Relaxed structures: P63/mmc La(0001) on Fm-3m ZrN(100)

7 cells of La(0001) on 8 of ZrN(100), with [1-100] along [011]; the film is strained by −0.3% and −1.3% in the plane and +1.1% along its normal. The learned potential PET-MAD placed the film on the substrate, for up to three pairs of terminations. DFT then relaxed up to 6 Å on each side of the interface, with the rest of the substrate held and the rest of the film rigid, and the same atoms of each slab alone.

The interface (La28N48Zr48), relaxed in r2SCAN+rVV10:
124
Lattice="-6.4773 0 0 -3.2387 -12.9546 0 0 0 38.4" pbc="T T F"
N -6.473 -9.715 7.671
N -3.234 -9.715 7.671
N -6.473 -6.476 7.671
N -3.234 -6.476 7.671
N -6.473 -3.238 7.671
N -3.234 -3.238 7.671
N -6.473 0.001 7.671
N -3.234 0.001 7.671
Zr -8.095 -11.335 7.874
Zr -4.856 -11.335 7.874
Zr -8.095 -8.096 7.874
Zr -4.856 -8.096 7.874
Zr -4.856 -4.857 7.874
Zr -1.618 -4.857 7.874
Zr -4.856 -1.619 7.874
Zr -1.618 -1.619 7.874
N -8.095 -11.336 10.026
N -4.856 -11.336 10.026
N -8.095 -8.097 10.026
N -4.856 -8.097 10.026
N -4.856 -4.859 10.026
N -1.617 -4.859 10.026
N -4.856 -1.62 10.026
N -1.617 -1.62 10.026
Zr -6.478 -9.717 10.059
Zr -3.239 -9.717 10.059
Zr -6.478 -6.478 10.059
Zr -3.239 -6.478 10.059
Zr -6.478 -3.24 10.059
Zr -3.239 -3.24 10.059
Zr -3.239 -0.001 10.059
Zr -0.001 -0.001 10.059
Zr -8.097 -11.335 12.335
Zr -4.858 -11.335 12.335
N -6.477 -9.716 12.335
N -3.239 -9.716 12.335
Zr -8.097 -8.097 12.335
Zr -4.858 -8.097 12.335
N -6.477 -6.477 12.335
N -3.239 -6.477 12.335
Zr -4.858 -4.858 12.335
Zr -1.619 -4.858 12.335
N -6.477 -3.239 12.335
N -3.239 -3.239 12.335
Zr -4.858 -1.619 12.335
Zr -1.619 -1.619 12.335
N -3.239 0 12.335
N 0 0 12.335
N -8.097 -11.335 14.625
N -4.858 -11.335 14.625
Zr -6.477 -9.716 14.625
Zr -3.239 -9.716 14.625
N -8.097 -8.097 14.625
N -4.858 -8.097 14.625
Zr -6.477 -6.477 14.625
Zr -3.239 -6.477 14.625
N -4.858 -4.858 14.625
N -1.619 -4.858 14.625
Zr -6.477 -3.239 14.625
Zr -3.239 -3.239 14.625
N -4.858 -1.619 14.625
N -1.619 -1.619 14.625
Zr -3.239 0 14.625
Zr 0 0 14.625
Zr -8.098 -11.34 16.933
Zr -4.856 -11.342 16.921
N -6.473 -9.72 16.914
N -3.241 -9.718 16.922
Zr -8.094 -8.097 16.893
Zr -4.856 -8.097 16.919
N -6.474 -6.474 16.916
N -3.241 -6.475 16.924
Zr -4.858 -4.853 16.921
Zr -1.621 -4.854 16.933
N -6.475 -3.235 16.944
Zr -4.858 -1.619 16.942
Zr -1.619 -1.62 16.941
N -3.236 -0.004 16.948
N -3.24 -3.237 16.95
N -0.002 -0.003 16.95
Zr -6.468 -9.705 19.133
Zr -3.237 -9.701 19.142
Zr -6.471 -6.493 19.134
Zr -3.24 -6.491 19.143
Zr -6.478 -12.943 19.203
Zr -3.238 -12.943 19.199
N -8.091 -11.286 19.227
N -4.853 -11.347 19.212
N -8.1 -8.098 19.22
N -4.857 -8.098 19.248
N -1.618 -4.911 19.226
N -4.856 -4.847 19.211
Zr -6.479 -3.254 19.199
Zr -3.238 -3.251 19.2
N -1.617 -1.657 19.225
N -4.853 -1.584 19.224
La -4.839 -11.478 21.902
La -8.045 -10.469 21.918
La -4.898 -8.104 21.897
La -1.58 -5.716 21.916
La -4.872 -4.694 21.904
La -1.591 -2.034 21.921
La -4.865 -1.216 21.923
La -3.217 -11.839 25.124
La -3.194 -8.092 25.054
La -3.229 -4.335 25.125
La -6.471 -2.614 25.144
La -3.209 -0.62 25.129
La -6.43 -9.925 25.163
La -6.434 -6.251 25.16
La -5.287 -11.784 28.093
La -8.526 -9.933 28.093
La -5.287 -8.082 28.093
La -2.049 -6.232 28.093
La -5.287 -4.381 28.093
La -2.049 -2.53 28.093
La -5.287 -0.68 28.093
La -7.465 -11.779 30.875
La -4.226 -9.929 30.875
La -7.465 -8.078 30.875
La -4.226 -6.227 30.875
La -7.465 -4.377 30.875
La -4.226 -2.526 30.875
La -0.988 -0.675 30.875

The strained slab of P63/mmc La(0001) alone (La28), relaxed in r2SCAN+rVV10:
28
Lattice="-6.4773 0 0 -3.2387 -12.9546 0 0 0 22.4" pbc="T T F"
La -5.025 -11.914 6.829
La -8.259 -10.085 6.824
La -1.792 -6.38 6.837
La -5.039 -4.526 6.827
La -1.782 -2.688 6.829
La -5.025 -8.224 6.852
La -5.03 -0.843 6.852
La -2.886 -4.525 9.643
La -9.352 -11.926 9.661
La -6.113 -10.091 9.652
La -2.878 -8.23 9.667
La -6.118 -6.384 9.694
La -6.122 -2.682 9.692
La -2.875 -0.828 9.665
La -4.981 -11.946 12.77
La -8.22 -10.095 12.77
La -4.981 -8.245 12.77
La -1.742 -6.394 12.77
La -4.981 -4.543 12.77
La -1.742 -2.693 12.77
La -4.981 -0.842 12.77
La -7.159 -11.942 15.552
La -3.92 -10.091 15.552
La -7.159 -8.241 15.552
La -3.92 -6.39 15.552
La -7.159 -4.539 15.552
La -3.92 -2.688 15.552
La -0.681 -0.838 15.552
